Relaxed structures from a DFT study of Ca on Cd's site at the I2 stacking fault on (0001) in CdS (P63mc)

They can include metastable forms and reference structures, such as a clean host or a free molecule. Learned potentials proposed many of the starting structures, and made any amorphous part.

A guest at one site (CaCd95S96), relaxed in r2SCAN:
192
Lattice="12.4917 -7.2121 0 0 14.4242 0 -2.082 -1.202 27.0713" pbc="T T T"
Cd 6.236 -3.6 -0.002
Cd 8.328 0 0.012
Cd 6.256 3.612 -0.002
Cd 0 7.201 -0.002
Cd 4.164 7.213 0.012
S 6.246 -3.606 2.547
S 10.408 -3.605 2.547
S 4.165 0.002 2.547
S 2.084 3.607 2.547
S 6.246 3.607 2.548
S 10.41 3.605 2.547
S 0 7.213 2.547
S 8.326 7.214 2.547
S 2.081 10.817 2.547
S 0 0.001 2.642
S 8.328 0.001 2.556
S 4.164 7.213 2.556
Cd 10.398 -6.003 3.412
Cd 4.163 -2.403 3.38
Cd 8.327 -2.405 3.386
Cd 2.093 1.209 3.412
Cd 6.245 1.204 3.386
Cd 10.411 1.203 3.386
Cd 0 4.808 3.381
Cd 4.164 4.807 3.386
Cd 8.328 4.809 3.381
Cd 2.08 8.415 3.386
Cd 6.247 8.416 3.386
Cd 0 12.007 3.411
S 4.163 -2.403 5.93
S 8.326 -2.403 5.934
S 6.247 1.204 5.934
S 10.41 1.202 5.934
S 0 4.808 5.93
S 4.165 4.809 5.934
S 8.328 4.809 5.93
S 2.081 8.414 5.934
S 6.245 8.416 5.934
S 10.4 -6.004 5.955
S 2.091 1.208 5.955
S 0 12.01 5.955
Cd 6.244 -3.605 6.766
Cd 10.409 -3.598 6.775
Cd 0 0 6.755
Cd 4.171 -0.003 6.775
Cd 8.328 0 6.765
Cd 2.082 3.615 6.775
Cd 6.247 3.608 6.767
Cd 10.403 3.603 6.775
Cd 0 7.211 6.766
Cd 4.163 7.213 6.765
Cd 8.32 7.209 6.775
Cd 2.088 10.815 6.775
S 6.245 -3.605 9.314
S 10.41 -3.604 9.321
S 0 0 9.31
S 4.167 0 9.321
S 8.328 0 9.314
S 2.083 3.61 9.321
S 6.246 3.607 9.315
S 10.407 3.606 9.322
S 0 7.212 9.314
S 4.163 7.214 9.314
S 8.326 7.211 9.322
S 2.084 10.818 9.321
Cd 10.412 -6.011 10.145
Cd 8.326 -2.403 10.147
Cd 2.08 1.201 10.142
Cd 6.249 1.204 10.147
Cd 10.409 1.201 10.147
Cd 4.166 4.811 10.147
Cd 2.081 8.413 10.147
Cd 6.244 8.415 10.147
Cd 0 12.023 10.145
Cd 4.165 -2.404 10.151
Cd 0 4.81 10.151
Cd 8.326 4.808 10.153
S 10.41 -6.01 12.695
S 4.162 -2.402 12.698
S 8.327 -2.406 12.696
S 2.082 1.202 12.692
S 6.249 1.204 12.696
S 10.41 1.202 12.695
S 0 4.807 12.698
S 4.166 4.811 12.696
S 8.328 4.809 12.701
S 2.079 8.415 12.696
S 6.245 8.415 12.695
S -0.001 12.021 12.695
Cd 8.328 -4.81 13.531
Cd 2.079 -1.199 13.531
Cd 6.246 -1.201 13.528
Cd 10.409 -1.202 13.526
Cd 0 2.402 13.531
Cd 4.164 2.405 13.523
Cd 8.33 2.405 13.534
Cd 2.083 6.011 13.528
Cd 6.247 6.013 13.534
Cd 10.411 6.011 13.533
Cd -0.002 9.618 13.531
Cd 4.163 9.617 13.526
S 8.327 -4.811 16.08
S 2.079 -1.199 16.08
S 6.246 -1.201 16.076
S 10.409 -1.201 16.074
S 0.001 2.401 16.08
S 4.164 2.405 16.072
S 8.332 2.406 16.082
S 2.082 6.011 16.076
S 6.249 6.014 16.082
S 10.41 6.011 16.082
S -0.004 9.618 16.08
S 4.164 9.617 16.074
Cd 6.245 -3.606 16.91
Cd 10.41 -3.605 16.907
Cd -0.003 -0.001 16.927
Cd 4.164 0.002 16.91
Cd 8.328 -0.001 16.911
Cd 2.083 3.606 16.91
Cd 6.244 3.606 16.907
Cd 10.41 3.611 16.927
Cd -0.001 7.212 16.91
Cd 4.163 7.214 16.911
Cd 8.331 7.211 16.927
Cd 2.082 10.819 16.907
S 6.242 -3.605 19.457
S 10.41 -3.602 19.454
S -0.006 -0.002 19.476
S 4.166 0.004 19.457
S 8.329 -0.003 19.458
S 2.086 3.607 19.457
S 6.243 3.605 19.454
S 10.41 3.613 19.476
S -0.002 7.209 19.457
S 4.161 7.216 19.458
S 8.333 7.21 19.476
S 2.084 10.817 19.454
Cd 8.327 -4.801 20.284
Cd 2.088 -1.204 20.284
Cd 6.245 -1.201 20.29
Cd 10.41 -1.203 20.297
Cd 0.001 2.411 20.284
Cd 4.165 2.405 20.297
Cd 8.322 2.401 20.284
Cd 2.082 6.011 20.29
Cd 6.24 6.008 20.284
Cd 10.41 6.011 20.337
Cd 0.005 9.613 20.284
Cd 4.163 9.618 20.297
S 8.329 -4.788 22.831
S 2.098 -1.212 22.831
S 6.246 -1.201 22.836
S 10.41 -1.2 22.845
S -0.001 2.424 22.831
S 4.163 2.404 22.845
S 8.311 2.396 22.83
S 2.082 6.011 22.836
S 6.23 6 22.831
S 0.017 9.608 22.831
S 4.165 9.616 22.845
S 10.41 6.011 22.895
Cd 0.036 0.021 23.649
Cd 10.41 3.565 23.649
Cd 8.292 7.234 23.649
Cd 6.244 -3.602 23.676
Cd 10.41 -3.602 23.688
Cd 4.168 0 23.676
Cd 8.325 -0.003 23.676
Cd 2.084 3.611 23.676
Cd 6.243 3.605 23.689
Cd 0.002 7.209 23.676
Cd 4.16 7.213 23.676
Cd 2.085 10.817 23.689
S 6.217 -3.585 26.224
S 10.41 -3.618 26.238
S 4.196 0.015 26.224
S 8.324 -0.035 26.224
S 0.124 0.072 26.186
S 10.41 3.462 26.186
S 2.111 3.627 26.224
S 6.256 3.613 26.238
S 0.003 7.177 26.224
S 4.132 7.227 26.224
S 8.204 7.284 26.186
S 2.071 10.825 26.238
Ca 10.41 6.01 27.018
Cd 8.293 -4.77 27.067
Cd 2.133 -1.19 27.067
Cd 0.035 2.443 27.067
Cd 8.312 2.355 27.067
Cd 6.195 6.022 27.067
Cd 0.016 9.567 27.067
